Relaxed structures: amorphous SiO2/HfO2 with an oxide layer of 50% Ba and 50% Ti

Each slab has the added oxide between SiO2 below and HfO2 above. Learned potentials melted, quenched and relaxed it. DFT then relaxed only its middle, for up to 12 steps.

A slab (Ba4Hf24O108Si24Ti4), relaxed in r2SCAN:
164
Lattice="10.5 0 0 0 10.5 0 0 0 29" pbc="T T F"
O 4.016 4.548 5.122
O 1.372 5.433 5.241
O 9.2 5.596 5.193
O 5.059 8.904 5.202
O 6.581 5.103 5.327
O 3.246 7.139 5.301
O 7.426 7.683 5.367
O 7.062 10.428 5.439
O 5.934 2.507 5.485
O 8.515 2.015 5.588
O 2.529 9.743 5.58
Si 2.9 5.617 5.709
O 0.161 3.307 5.761
Si 5.436 4.038 5.793
Si 7.759 6.128 5.776
O 0.315 0.647 5.891
Si 0.003 4.905 5.914
Si 3.629 8.592 5.873
Si 6.535 8.962 5.868
Si 7.073 1.446 6.019
Si 9.963 1.967 6.291
Si 1.467 10.311 6.664
O 2.956 5.472 7.334
O 5.168 4.098 7.408
O 7.894 6.068 7.387
O 0.84 8.974 7.383
O 10.377 5.223 7.513
O 3.792 8.636 7.509
O 6.391 8.9 7.507
O 7.075 1.338 7.637
O 2.117 0.875 7.738
O 9.82 1.981 7.911
O 5.305 6.587 7.867
Si 4.356 5.309 8.132
O 4.625 1.343 8.217
Si 5.158 8.145 8.25
Si 9.157 5.873 8.366
O 9.602 7.456 8.637
Si 10.402 8.819 8.715
Si 3.157 1.223 8.947
Si 6.075 1.396 8.902
O 9.478 10.137 8.951
Si 9.867 1.183 9.349
Ba 1.059 4.231 9.684
O 9.092 5.06 9.692
O 4.042 5.229 9.701
O 3.006 2.562 9.782
O 6.178 2.749 9.812
O 5.243 8.187 9.822
O 6.269 0.149 9.931
O 3.079 10.423 10.004
O 0.832 8.769 10.056
O 0.681 1.372 10.213
O 8.736 1.846 10.357
Si 2.072 9.452 10.839
O 2.962 8.089 11.175
Si 4.068 5.178 11.324
Si 4.577 8.056 11.252
Si 6.071 2.861 11.414
Si 6.203 10.458 11.559
Si 8.925 2.601 11.771
O 4.965 3.945 11.871
O 2.59 5.056 11.882
O 4.803 6.571 11.905
O 5.564 1.425 12.036
O 10.16 3.67 11.986
O 7.485 3.294 12.078
O 5.081 9.337 12.077
Ba 2.481 1.951 12.217
O 7.564 10.014 12.186
O 1.629 9.978 12.281
Ba 9.698 9.317 12.828
O 9.192 1.591 13.057
Ti 10.396 4.531 13.644
O 10.49 6.252 13.574
Ba 2.432 6.978 13.699
O 1.593 3.943 14.307
O 9.03 3.802 14.647
Ti 8.55 2.037 14.741
O 6.82 1.477 14.761
O 1.981 1.472 15.212
O 9.478 0.499 15.393
O 2.511 9.027 15.366
Si 1.906 3.05 15.642
O 4.472 0.312 16.092
Ti 2.695 10.498 16.141
O 3.313 3.465 16.386
Hf 6.294 0.828 16.511
O 10.364 8.782 16.518
O 0.58 3.279 16.57
Si 9.278 9.971 16.579
O 7.648 9.64 16.778
O 7.903 2.231 16.956
O 5.541 2.114 18.063
O 2.231 10.099 18.125
O 9.621 10.465 18.129
O 5.664 4.666 18.209
Hf 3.837 3.442 18.328
O 2.136 4.838 18.344
O 5.452 7.487 18.318
O 2.153 2.269 18.41
Hf 7.315 3.454 18.393
O 9.107 4.55 18.388
O 2.354 7.633 18.376
O 5.58 9.97 18.408
Hf 0.533 3.583 18.491
O 9.032 7.698 18.462
Hf 0.492 8.66 18.468
Hf 7.188 8.565 18.655
Ti 3.927 8.527 18.893
Hf 2.14 0.838 19.778
Hf 5.596 0.875 19.827
O 7.489 1.915 19.767
O 0.181 2.015 19.834
Hf 5.609 5.938 19.814
Hf 9.113 6.068 19.806
Hf 9.173 0.765 19.912
Hf 2.152 6.107 19.863
O 0.405 7.175 19.911
O 3.929 1.934 20.018
O 7.283 7.106 20.082
O 3.903 4.672 20.21
O 3.933 7.257 20.24
O 0.434 9.904 20.236
O 7.485 9.861 20.217
O 7.319 4.617 20.267
O 0.416 4.734 20.3
O 3.825 9.887 20.261
O 2.142 0.539 21.942
O 5.645 0.538 21.94
O 9.142 0.538 21.945
O 2.143 5.787 21.93
O 5.645 5.788 21.93
O 9.144 5.787 21.929
O 2.144 3.258 22.129
O 5.641 3.259 22.13
O 9.142 3.26 22.131
O 2.143 8.513 22.134
O 5.642 8.511 22.133
O 9.143 8.512 22.135
Hf 0.393 4.373 22.411
Hf 3.893 4.372 22.413
Hf 7.391 4.374 22.412
Hf 0.393 9.626 22.427
Hf 3.894 9.625 22.424
Hf 7.393 9.626 22.425
Hf 2.143 1.789 23.524
Hf 5.642 1.787 23.523
Hf 9.141 1.791 23.525
Hf 2.143 7.034 23.516
Hf 5.642 7.035 23.516
Hf 9.142 7.033 23.516
O 0.394 0.493 23.901
O 3.897 0.491 23.898
O 7.391 0.492 23.901
O 0.393 2.935 23.941
O 3.891 2.933 23.944
O 7.391 2.935 23.942
O 0.392 5.738 23.886
O 3.894 5.738 23.887
O 7.395 5.739 23.886
O 0.393 8.179 23.945
O 3.891 8.179 23.946
O 7.391 8.179 23.945

A slab (Ba4Hf24O108Si24Ti4), relaxed in r2SCAN:
164
Lattice="10.5 0 0 0 10.5 0 0 0 30" pbc="T T F"
O 6.726 3.791 5.447
O 4.233 2.712 5.517
O 1.91 1.123 5.906
O 9.252 4.657 5.943
Si 5.255 3.833 6.132
O 4.84 5.424 6.111
O 0.233 6.815 6.26
O 0.331 9.541 6.282
Si 3.357 1.663 6.433
Si 7.985 3.82 6.475
O 4.16 0.255 6.661
O 8.543 8.26 6.736
O 8.288 2.269 6.793
Si 10.364 5.351 6.898
Si 10.164 8.204 6.895
Si 1.011 0.326 7.008
O 1.026 4.237 7.041
O 6.202 9.382 7.135
O 4.175 7.852 7.267
Si 4.406 6.244 7.476
Si 4.647 9.438 7.514
O 10.489 1.35 7.713
O 2.946 2.609 7.714
O 5.408 3.419 7.729
Si 7.622 9.087 7.788
O 7.623 4.59 7.865
O 3.037 5.492 7.867
Si 8.918 1.454 8.031
Si 2.288 4.052 8.042
O 8.337 10.475 8.125
O 1.908 10.267 8.232
O 9.9 5.67 8.431
O 10.433 8.205 8.509
Si 6.268 4.406 8.718
O 5.475 5.844 8.685
O 4.267 9.809 9.055
O 7.386 8.302 9.174
O 8.599 2.178 9.429
Si 10.288 6.881 9.436
O 6.096 1.062 9.612
O 1.886 3.86 9.601
Si 2.871 10.41 9.564
O 2.927 1.407 10.133
O 6.622 3.738 10.13
Si 7.054 2.1 10.162
O 0.981 6.551 10.459
O 9.055 6.91 10.498
Si 7.754 7.895 10.692
Si 2.293 2.751 10.775
O 2.475 9.464 10.844
Ba 9.638 3.966 11.1
O 6.623 6.924 11.319
O 0.991 2.518 11.616
O 7.563 2.049 11.737
O 3.511 3.469 11.652
O 8.097 9.047 11.784
Si 0.922 7.066 12.02
Si 3.018 8.814 12.216
O 2.49 7.27 12.345
O 0.14 8.435 12.299
O 4.602 8.718 12.454
Ti 5.517 7.138 12.736
O 0.281 5.891 12.947
Si 3.704 4.228 13.05
O 4.67 5.513 13.008
O 5.51 1.042 13.243
Si 7.061 1.551 13.171
Ti 9.325 9.438 13.168
O 2.336 9.494 13.514
O 8.112 0.462 13.778
O 0.146 0.565 13.827
O 10.171 3.579 13.844
O 2.296 4.5 13.776
O 2.862 1.376 14.113
O 4.553 3.296 14.127
Si 0.737 4.764 14.061
Si 1.688 0.251 14.241
O 7.424 2.732 14.238
O 6.419 7.262 14.223
Si 4.432 1.688 14.284
O 9.125 8.564 14.644
Hf 9.305 2.028 14.89
Ba 6.495 4.928 15.325
O 0.635 5.328 15.594
O 5.013 1.232 15.741
O 1.544 10.286 15.823
Ba 6.487 9.284 15.88
O 0.823 2.433 16.07
O 8.831 3.705 16.306
O 9.073 0.866 16.497
Ba 0.344 7.954 16.45
O 4.395 7.875 16.792
Ti 1.283 1.031 17.146
O 4.705 3.919 17.114
Hf 10.486 4.069 17.101
Ti 5.138 2.208 17.332
O 3.043 1.246 17.666
O 6.815 1.988 18.01
O 0.082 5.729 18.292
O 0.334 10.225 18.309
O 7.993 9.51 18.412
Hf 8.869 0.724 18.461
O 0.004 2.362 18.465
Hf 4.256 7.769 18.648
O 5.497 6.04 18.677
O 5.325 9.615 18.714
Hf 4.045 4.543 19.01
O 4.622 2.432 19.17
O 2.869 6.28 19.217
O 2.746 9.129 19.294
Hf 3.833 0.406 19.399
O 2.171 3.875 19.441
O 7.522 4.188 20.008
Hf 1.012 5.869 20.017
O 7.688 0.877 20.205
Hf 6.502 2.5 20.198
Hf 6.795 9.376 20.169
Hf 1.013 9.645 20.202
Hf 0.927 2.52 20.277
Hf 6.701 6.016 20.316
O 7.801 7.626 20.274
O 2.25 0.91 20.455
O 0.351 7.751 20.526
O 10.259 0.748 20.669
O 5.041 4.372 20.727
O 5.263 7.806 20.664
O 5.22 0.678 20.799
O 10.473 4.26 20.763
O 1.122 2.522 22.357
O 6.372 2.524 22.356
O 1.12 6.012 22.358
O 6.371 6.014 22.358
O 1.118 9.513 22.354
O 6.368 9.518 22.352
O 9.091 9.516 22.544
O 3.845 2.514 22.556
O 9.093 2.516 22.55
O 3.842 6.012 22.557
O 9.092 6.015 22.554
O 3.84 9.51 22.55
Hf 4.954 0.762 22.838
Hf 10.206 0.765 22.836
Hf 4.959 4.264 22.844
Hf 10.209 4.265 22.84
Hf 4.954 7.762 22.84
Hf 10.205 7.764 22.837
Hf 2.37 2.511 23.944
Hf 7.62 2.514 23.94
Hf 2.369 6.009 23.945
Hf 7.62 6.014 23.943
Hf 2.367 9.508 23.941
Hf 7.619 9.514 23.936
O 1.072 0.766 24.31
O 6.323 0.768 24.309
O 1.075 4.264 24.318
O 6.326 4.267 24.319
O 1.072 7.761 24.313
O 6.324 7.769 24.311
O 3.512 0.756 24.363
O 8.764 0.762 24.361
O 3.518 4.26 24.37
O 8.768 4.263 24.364
O 3.513 7.762 24.368
O 8.765 7.768 24.362

A slab (Ba4Hf24O108Si24Ti4), relaxed in r2SCAN:
164
Lattice="10.5 0 0 0 10.5 0 0 0 30" pbc="T T F"
O 2.177 1.953 5.355
O 4.917 3.121 5.617
O 10.025 1.533 5.773
O 7.594 2.522 5.869
O 1.139 9.95 5.875
O 7.888 10.375 6.002
Si 1.027 1.058 6.133
Si 3.613 2.255 6.128
O 4.228 0.771 6.302
Si 8.544 1.323 6.418
O 7.317 7.693 6.399
Si 6.32 3.353 6.454
O 6.665 4.953 6.461
O 0.892 7.412 6.614
O 9.104 5.886 6.735
O 3.289 8.769 6.753
Si 1.653 8.799 6.922
O 0.946 4.78 6.956
Si 7.544 6.204 7.042
Si 7.343 9.203 7.002
Si 0.102 6.146 7.263
Si 4.272 9.977 7.271
O 3.107 3.1 7.428
O 5.803 9.532 7.394
O 1.308 1.248 7.739
O 6.145 2.661 7.932
Si 2.081 4.221 7.963
O 8.712 1.345 8.062
O 3.034 5.487 8.319
O 8.376 9.32 8.282
O 1.35 9.315 8.464
O 7.179 6.339 8.62
O 3.615 0.023 8.656
O 10.498 6.438 8.843
Si 2.012 0.276 8.85
Si 8.544 0.18 9.186
O 1.189 3.585 9.206
Si 5.753 3.093 9.491
O 5.086 4.623 9.578
O 6.999 0.404 9.684
Si 3.72 5.406 9.827
O 4.499 2.146 9.957
O 6.367 8.329 10.05
Si 7.224 6.934 10.165
O 2.232 0.775 10.398
O 6.993 3.025 10.445
Si 10.318 6.628 10.404
O 9.454 0.11 10.5
O 3.654 6.855 10.601
O 8.823 7.179 10.614
Si 6.342 9.821 10.642
Si 1.228 4.043 10.749
Si 3.826 1.02 10.877
O 2.756 4.55 10.857
O 0.005 5.111 11.035
O 1.041 7.461 11.057
O 4.836 10.211 11.054
O 6.617 6.188 11.435
Si 2.527 7.333 11.725
O 0.96 2.989 11.967
O 7.342 9.73 11.954
Si 8.921 10.255 12.04
Ba 7.944 4.175 12.252
O 3.801 1.57 12.411
O 2.982 8.562 12.6
O 9.877 9.272 12.778
O 8.794 1.201 12.874
O 2.405 6.122 12.902
Ba 5.463 7.963 13.242
Si 0.777 3.157 13.553
Ti 4.678 1.489 13.995
O 10.193 4.263 14.004
O 0.384 1.726 14.286
O 5.977 0.226 14.387
Si 9.266 1.27 14.439
O 2.132 3.512 14.418
Ti 2.869 5.327 14.432
O 5.068 3.148 14.54
Ba 0.869 8.582 14.503
O 7.37 4.676 14.866
O 3.316 1.087 15.113
O 4.536 5.904 15.067
O 8.997 10.387 15.229
O 8.549 2.415 15.282
O 2.039 6.213 15.653
Hf 9.153 4.345 15.757
O 9.17 6.393 15.785
O 7.1 8.171 15.826
O 3.774 8.677 15.762
Hf 5.766 4.399 15.928
Hf 7.107 10.146 15.985
Ti 1.774 2.278 16.087
O 1.418 0.543 16.495
Si 7.945 7.014 16.655
Hf 3.489 10.372 16.702
O 0.336 3.308 16.864
Hf 3.681 7.006 16.914
O 5.405 0.489 17.048
O 3.036 2.81 17.211
O 6.896 5.834 17.166
O 6.5 3.13 17.401
O 4.453 5.058 17.609
O 7.855 0.248 17.761
O 2.227 7.946 17.896
O 8.942 4.644 17.981
O 8.608 7.705 17.955
O 5.043 7.782 18.155
O 1.75 5.347 18.453
O 2.723 0.19 18.565
Ba 10.361 0.442 18.566
Hf 6.469 1.292 18.674
Hf 0.216 4.241 18.84
Hf 7.159 4.404 18.819
Hf 3.371 3.983 18.902
O 8.182 2.52 19.403
O 1.577 2.824 19.453
O 5.052 2.762 19.491
O 5.314 10.277 19.616
Hf 1.731 7.298 19.68
O 0.134 8.671 19.849
Hf 8.87 7.748 19.895
Hf 5.522 8.036 19.997
Ti 3.579 10.34 20.016
O 10.355 6.085 20.075
O 6.889 6.195 20.052
O 3.402 5.965 20.157
O 7.299 8.852 20.233
O 3.353 8.598 20.375
O 10.288 3.774 20.955
O 6.873 3.856 21.008
O 3.346 3.657 21.15
O 3.277 1.181 21.303
O 6.822 1.343 21.339
O 10.326 1.302 21.329
Hf 8.571 2.638 21.496
Hf 1.525 2.724 21.555
Hf 5.171 2.779 21.584
O 1.597 7.135 21.924
O 5.099 7.134 21.919
O 8.611 7.131 21.923
Hf 3.369 5.6 22.121
Hf 6.873 5.598 22.121
Hf 10.369 5.597 22.123
O 1.617 4.612 22.62
O 5.119 4.614 22.618
O 8.617 4.608 22.628
O 1.602 9.705 22.601
O 5.107 9.707 22.589
O 8.602 9.701 22.604
Hf 3.349 0.306 23.138
Hf 6.85 0.305 23.15
Hf 10.347 0.304 23.148
O 1.607 1.642 23.303
O 5.106 1.641 23.305
O 8.608 1.638 23.321
Hf 1.604 8.037 23.73
Hf 5.105 8.042 23.725
Hf 8.608 8.034 23.731
O 3.358 6.787 23.862
O 6.858 6.789 23.859
O 10.359 6.783 23.868
O 3.36 9.228 24.441
O 6.848 9.227 24.45
O 10.354 9.224 24.45

A slab (Ba4Hf24O108Si24Ti4), relaxed in r2SCAN:
164
Lattice="10.5 0 0 0 10.5 0 0 0 29" pbc="T T F"
O 4.544 0.043 5.245
O 7.251 0.693 5.161
O 0.292 7.362 5.192
O 1.915 9.595 5.316
O 9.718 9.804 5.277
O 3.735 7.748 5.386
O 5.562 2.706 5.635
O 0.119 4.393 5.609
Si 5.759 1.071 5.798
Si 0.486 8.895 5.761
Si 3.477 9.357 5.767
Si 8.717 0.44 5.893
O 9.642 1.796 5.891
O 4.323 5.068 5.891
Si 0.344 5.976 6.088
Si 3.5 6.407 6.348
Si 5.507 4.121 6.506
Si 10.071 3.192 6.604
O 6.832 5.11 6.638
O 1.92 6.02 6.566
O 9.479 6.137 7.018
O 5.866 0.78 7.394
O 8.721 3.647 7.368
O 0.529 8.757 7.395
O 3.595 9.379 7.395
O 8.28 10.356 7.364
Si 8.234 5.179 7.505
O 0.654 3.058 7.82
O 4.152 6.838 7.775
O 6.113 8.684 7.781
O 5.189 3.599 8.014
Si 6.819 10.139 8.047
Si 4.563 8.34 8.199
O 0.574 0.648 8.391
Si 0.458 9.596 8.767
O 8.29 5.706 8.98
Si 0.598 2.114 9.166
O 9.572 9.082 9.509
Si 5.05 4.198 9.571
O 6.877 10.353 9.633
O 1.619 9.021 9.747
O 4.411 8.227 9.801
O 3.585 4.7 9.865
Ba 1.551 5.739 9.866
O 1.928 2.15 10.051
O 9.89 2.649 10.122
O 6.078 5.428 10.082
O 5.566 2.865 10.32
Si 7.637 5.683 10.438
O 8.231 7.143 10.995
Si 9.162 8.488 10.97
Si 6.796 10.241 11.238
O 8.253 4.467 11.259
Si 4.479 8.193 11.43
Si 1.547 9.136 11.402
O 3.867 1.169 11.455
Si 9.552 3.501 11.543
Si 2.295 1.6 11.575
Si 5.195 2.086 11.666
O 0.12 8.339 11.748
O 5.643 9.248 11.749
O 8.245 9.622 11.719
O 1.457 0.181 11.774
O 0.294 4.539 11.833
O 2.906 8.381 11.858
O 6.492 1.135 11.951
O 4.954 6.895 12.301
O 9.147 2.526 12.727
O 1.919 2.595 12.721
O 4.915 3.169 12.785
Ti 1.24 4.453 13.619
Si 5.438 6.636 13.845
Si 4.455 3.692 14.24
O 5.359 5.063 14.319
O 0.947 6.123 14.326
O 4.501 10.189 14.254
O 2.941 4.22 14.395
O 6.88 7.021 14.44
O 1.892 8.797 14.543
Ba 8.338 9.31 14.5
Ti 9.176 2.274 14.624
O 0.219 3.542 14.67
O 10.034 0.82 14.837
O 4.466 7.306 14.98
O 7.396 1.703 15.059
Ti 3.492 8.962 15.248
O 4.657 2.469 15.275
Ba 1.931 1.719 15.553
Ti 5.311 0.616 15.669
Hf 1.073 7.349 15.908
O 6.443 9.674 16.095
O 10.045 8.552 16.278
O 9.192 3.116 16.537
Hf 5.991 6.22 16.465
O 3.688 10.429 16.563
O 6.276 4.328 16.683
O 2.693 8.116 16.836
Hf 7.237 2.65 16.907
O 5.797 1.222 17.419
O 1.012 5.925 17.483
O 8.646 5.595 17.65
O 4.455 6.058 17.66
O 1.183 0.415 17.765
O 8.414 0.667 17.792
Hf 10.23 4.289 17.886
O 6.613 7.444 17.912
O 1.597 3.139 18.016
Hf 9.996 9.711 17.983
Hf 6.679 9.745 18.144
Hf 2.853 9.548 18.408
O 4.858 9.057 18.622
O 0.861 8.474 18.732
O 8.475 8.659 18.785
O 7.201 3.033 18.875
Ba 4.518 3.399 18.909
Hf 8.224 6.67 19.2
Hf 4.789 7.049 19.341
Hf 1.182 1.715 19.358
O 9.954 2.944 19.365
Hf 1.495 6.661 19.395
Hf 8.326 1.662 19.638
O 2.91 0.641 19.733
O 3.02 7.983 19.725
O 10.098 0.401 19.843
O 10.123 5.785 19.791
O 6.784 0.32 19.878
O 3.145 5.525 19.855
O 6.497 5.897 19.902
O 1.34 3.962 21.504
O 4.84 3.96 21.502
O 8.337 3.963 21.505
O 1.341 9.213 21.501
O 4.838 9.209 21.503
O 8.337 9.212 21.5
O 1.34 1.239 21.697
O 4.839 1.236 21.697
O 8.338 1.238 21.696
O 1.338 6.487 21.695
O 4.839 6.485 21.697
O 8.338 6.487 21.696
Hf 3.088 0.122 21.988
Hf 6.588 0.122 21.987
Hf 10.089 0.125 21.984
Hf 3.088 5.371 21.985
Hf 6.588 5.371 21.988
Hf 10.088 5.373 21.988
Hf 1.34 2.708 23.088
Hf 4.84 2.706 23.086
Hf 8.339 2.707 23.087
Hf 1.34 7.958 23.084
Hf 4.839 7.955 23.086
Hf 8.339 7.958 23.084
O 3.089 1.558 23.514
O 6.59 1.557 23.513
O 10.089 1.559 23.512
O 3.09 3.998 23.459
O 6.586 3.998 23.46
O 10.089 4.001 23.46
O 3.088 6.807 23.51
O 6.589 6.807 23.512
O 10.089 6.81 23.512
O 3.088 9.248 23.46
O 6.589 9.248 23.459
O 10.088 9.251 23.453

A slab (Ba4Hf24O108Si24Ti4), relaxed in r2SCAN:
164
Lattice="10.5 0 0 0 10.5 0 0 0 29" pbc="T T F"
O 6.674 5.241 5.173
O 9.338 4.465 5.314
O 5.724 2.921 5.418
O 8.583 6.984 5.403
O 5.652 0.36 5.547
O 3.814 4.537 5.629
O 0.122 8.522 5.645
O 7.84 9.416 5.641
O 0.932 2.723 5.69
Si 8.158 5.497 5.803
O 5.369 8.294 5.793
O 1.144 0.239 5.888
Si 5.435 4.437 5.872
O 3.397 1.702 5.981
O 3.029 6.829 6.01
Si 9.041 8.372 6.059
Si 5.002 1.686 6.164
Si 6.322 9.556 6.207
Si 0.051 3.935 6.268
Si 1.845 1.586 6.39
O 1.177 5.092 6.49
O 2.973 9.179 6.535
Si 1.333 9.261 6.492
Si 2.759 5.348 6.591
Si 4.019 7.942 6.625
O 5.596 4.886 7.434
O 8.157 5.403 7.431
O 5.412 1.902 7.709
O 9.838 3.473 7.663
O 8.956 8.503 7.681
O 6.14 9.698 7.825
O 1.737 1.59 8.01
O 0.969 8.95 8.049
O 4.577 7.365 8.062
O 3.217 5.222 8.174
Si 8.679 4.283 8.481
Si 4.744 5.787 8.487
O 9.903 0.354 8.743
Si 9.995 9.21 8.694
O 7.448 3.324 8.939
Si 6.198 2.301 9.131
Si 0.737 1.141 9.246
Si 5.751 9.951 9.381
O 9.447 5.011 9.669
O 4.158 10.131 9.66
O 6.507 0.855 9.753
O 5.251 5.668 9.987
O 1.606 0.089 10.075
O 9.898 8.542 10.153
O 0.287 2.323 10.272
O 5.477 3.195 10.341
O 6.281 8.722 10.287
Si 3.074 0.214 10.763
Ba 2.42 4 10.945
Si 5.921 4.617 11.065
O 3.395 1.694 11.22
Si 9.091 5.081 11.247
O 1.674 7.47 11.21
O 7.488 4.92 11.315
Si 0.078 7.793 11.419
O 8.477 1.641 11.693
Si 9.9 2.286 11.748
O 9.727 6.455 11.733
O 4.328 7.634 11.804
Si 5.74 8.503 11.84
O 9.896 3.926 12.016
O 2.875 9.729 12.039
Si 2.843 8.133 12.232
O 5.266 4.769 12.523
O 5.708 9.938 12.525
O 6.82 7.518 12.575
O 10.373 8.637 12.775
O 0.348 1.68 12.908
Ba 8.247 10.082 13.187
Ba 5.035 1.803 13.337
O 2.535 3.551 13.361
Ti 6.189 6.169 13.725
O 2.418 7.684 13.703
Ti 1.605 2.294 14.168
O 2.926 1.087 14.549
Hf 0.608 8.117 14.592
O 7.435 5.518 14.775
O 5.139 6.978 14.847
Ba 2.992 5.285 15.268
O 0.675 6.313 15.322
O 8.724 0.436 15.543
O 0.921 9.892 15.461
O 6.525 9.481 15.796
O 1.368 2.8 15.879
O 5.42 4.181 16.013
O 9.574 8.178 15.956
Ti 2.469 0.372 16.229
Si 7.289 0.295 16.323
O 6.271 1.544 16.264
O 3.504 9.484 16.254
Ti 6.905 5.21 16.635
Hf 5.058 8.268 16.66
Hf 10.004 9.963 16.975
O 8.735 5.131 17.16
Hf 10.283 6.349 17.16
O 3.574 6.934 17.173
O 3.421 1.401 17.496
Hf 5.198 2.81 17.518
O 6.476 6.795 17.464
O 0.956 0.737 17.586
O 1.359 5.098 17.588
O 8.036 0.134 17.825
Hf 1.462 2.932 18.008
O 3.545 3.881 18.041
O 6.797 3.909 18.126
O 0.096 8.357 18.231
O 5.325 8.97 18.497
O 10.184 3.232 18.702
Hf 3.231 5.769 18.677
O 5.364 1.36 19.152
Hf 8.593 4.259 19.306
O 9.931 6.02 19.251
Hf 3.38 0.601 19.512
Hf 7.133 0.647 19.577
Hf 6.269 7.456 19.556
O 4.82 6.217 19.689
O 2.297 2.192 19.842
O 7.847 2.427 20.037
O 7.573 5.974 20.044
O 1.907 6.351 20.026
Hf 0.288 7.536 20.029
O 2.346 9.53 20.023
O 7.469 9.261 20.114
O 3.831 0.692 21.669
O 9.082 0.7 21.673
O 3.825 4.195 21.664
O 9.076 4.209 21.67
O 3.832 7.69 21.672
O 9.084 7.714 21.681
O 1.301 0.699 21.865
O 6.551 0.699 21.869
O 1.296 4.198 21.857
O 6.548 4.205 21.863
O 1.302 7.701 21.868
O 6.554 7.703 21.876
Hf 2.412 2.449 22.146
Hf 2.416 5.947 22.147
Hf 7.661 2.454 22.15
Hf 7.666 5.953 22.16
Hf 2.417 9.449 22.152
Hf 7.67 9.454 22.164
Hf 5.077 0.697 23.257
Hf 10.328 0.702 23.258
Hf 5.074 4.197 23.252
Hf 10.328 4.202 23.253
Hf 5.079 7.696 23.26
Hf 10.334 7.703 23.263
O 3.777 2.448 23.622
O 9.028 2.461 23.624
O 3.781 5.941 23.625
O 9.035 5.957 23.633
O 3.782 9.445 23.63
O 9.034 9.461 23.644
O 6.219 2.45 23.675
O 0.972 2.453 23.675
O 0.978 5.948 23.674
O 6.224 5.946 23.684
O 6.223 9.45 23.686
O 0.977 9.454 23.681

A slab (Ba4Hf24O108Si24Ti4), relaxed in r2SCAN:
164
Lattice="10.5 0 0 0 10.5 0 0 0 29" pbc="T T F"
O 9.456 5.36 5.073
O 6.75 5.894 5.095
O 4.896 7.964 5.069
O 4.37 0.25 5.369
O 0.571 7.324 5.369
O 1.628 4.806 5.455
O 4.18 5.397 5.527
O 2.514 9.02 5.471
Si 5.356 6.507 5.688
O 6.089 2.103 5.836
O 3.513 2.834 5.814
Si 0.357 5.767 5.808
Si 4.083 9.208 5.793
O 0.042 10.028 5.823
Si 8.049 5.33 5.9
Si 1.043 8.726 6.03
Si 3.06 4.377 6.128
Si 4.574 1.642 6.187
O 7.927 3.803 6.408
O 8.487 1.21 6.605
Si 7.349 2.369 6.817
Si 9.803 0.37 7.027
O 8.207 6.273 7.22
O 5.62 6.753 7.271
O 0.142 5.611 7.429
O 4.476 9.098 7.374
O 1.114 8.47 7.622
O 0.369 1.413 7.732
O 4.504 1.344 7.792
O 2.906 4.525 7.751
Si 4.758 7.742 8.208
O 9.441 9.755 8.156
Si 9.351 6.058 8.334
O 6.78 2.412 8.353
O 3.315 7.041 8.374
Si 0.017 8.71 8.78
Si 2.937 5.572 8.987
Si 5.382 1.562 9.089
O 8.874 4.76 9.2
O 9.605 7.383 9.187
Si 7.94 3.515 9.582
O 5.498 8.143 9.595
O 5.75 0.223 9.876
O 4.205 5.158 9.945
O 1.604 5.698 9.932
O 8.765 2.286 10.082
O 4.774 2.604 10.141
O 0.833 9.062 10.121
O 6.72 4.232 10.333
O 3.426 9.598 10.44
Si 5.035 9.409 10.589
Si 5.125 4.084 10.697
Si 2.081 9.012 11.121
O 8.829 10.295 11.196
Ba 8.002 8.064 11.293
Si 9.197 1.307 11.357
Si 1.223 6.283 11.434
O 2.385 7.475 11.655
O 0.271 1.614 11.782
O 10.31 6.892 11.835
O 5.53 9.037 12.045
O 5.017 4.297 12.269
O 8.238 2.063 12.483
O 1.552 5.103 12.524
O 1.769 9.775 12.51
Ti 1.271 0.975 13.148
O 2.887 1.886 13.324
O 9.825 3.997 13.437
Si 8.463 3.122 13.635
O 7.172 4.071 13.836
Si 5.583 4.581 13.776
Si 0.695 4.795 13.867
O 9.99 0.304 14.006
Ba 4.081 8.098 14.109
O 5.638 6.114 14.192
Ba 0.182 8.45 14.51
O 4.679 3.623 14.735
O 0.909 2.13 14.754
O 0.136 5.979 14.802
Ti 3.009 2.853 14.853
O 1.937 4.411 14.925
O 8.679 2.375 15.088
O 2.028 10.156 15.147
Si 9.998 1.418 15.17
Ba 8.218 5.294 16.158
O 3.045 1.975 16.488
O 2.671 7.144 16.475
Ti 1.749 0.524 16.652
O 10.277 0.866 16.659
Hf 1.213 5.745 16.712
O 10.326 4.049 16.941
O 10.102 7.226 16.889
O 1.991 9.724 17.877
O 2.152 4.463 18.044
Hf 9.906 2.634 18.3
O 8.073 3.79 18.277
O 4.902 9.03 18.272
O 8.229 1.309 18.408
O 4.96 3.808 18.351
O 8.137 6.458 18.442
O 4.9 6.56 18.402
O 8.237 8.906 18.371
O 4.878 1.307 18.477
O 1.346 1.707 18.484
Hf 3.186 7.803 18.46
Hf 3.246 2.676 18.643
O 1.226 6.792 18.624
Ti 9.766 7.643 18.662
Hf 6.535 2.535 18.889
Hf 6.522 7.855 18.884
O 10.293 9.229 19.639
Hf 1.383 0.044 19.845
O 10.203 4.015 19.79
Hf 8.41 10.401 19.846
Hf 8.327 5.079 19.934
Hf 1.464 5.195 19.907
Hf 4.835 5.161 19.906
Hf 4.772 10.36 19.896
O 3.023 9.212 20.054
O 10.058 1.197 20.316
O 3.109 1.273 20.314
O 3.119 3.946 20.255
O 6.582 3.971 20.312
O 3.144 6.519 20.278
O 9.913 6.533 20.312
O 6.561 9.272 20.25
O 6.614 1.235 20.408
O 6.562 6.504 20.405
O 1.333 0.108 22.017
O 4.843 0.108 22.019
O 8.334 0.106 22.022
O 1.333 5.358 22.017
O 4.84 5.359 22.02
O 8.334 5.355 22.021
O 1.332 2.631 22.21
O 4.835 2.633 22.212
O 8.332 2.631 22.218
O 1.335 7.883 22.209
O 4.837 7.883 22.213
O 8.335 7.882 22.215
Hf 3.085 1.519 22.501
Hf 6.584 1.516 22.506
Hf 10.082 1.516 22.504
Hf 3.085 6.769 22.501
Hf 6.586 6.766 22.505
Hf 10.084 6.767 22.503
Hf 1.334 4.103 23.599
Hf 4.835 4.102 23.602
Hf 8.334 4.102 23.605
Hf 1.336 9.353 23.6
Hf 4.838 9.353 23.602
Hf 8.337 9.352 23.604
O 3.086 0.145 23.97
O 6.585 0.143 23.98
O 10.085 0.145 23.977
O 3.083 2.955 24.025
O 6.582 2.952 24.032
O 10.085 2.954 24.029
O 3.083 5.395 23.971
O 6.584 5.393 23.978
O 10.083 5.395 23.976
O 3.086 8.205 24.027
O 6.586 8.201 24.031
O 10.088 8.204 24.027
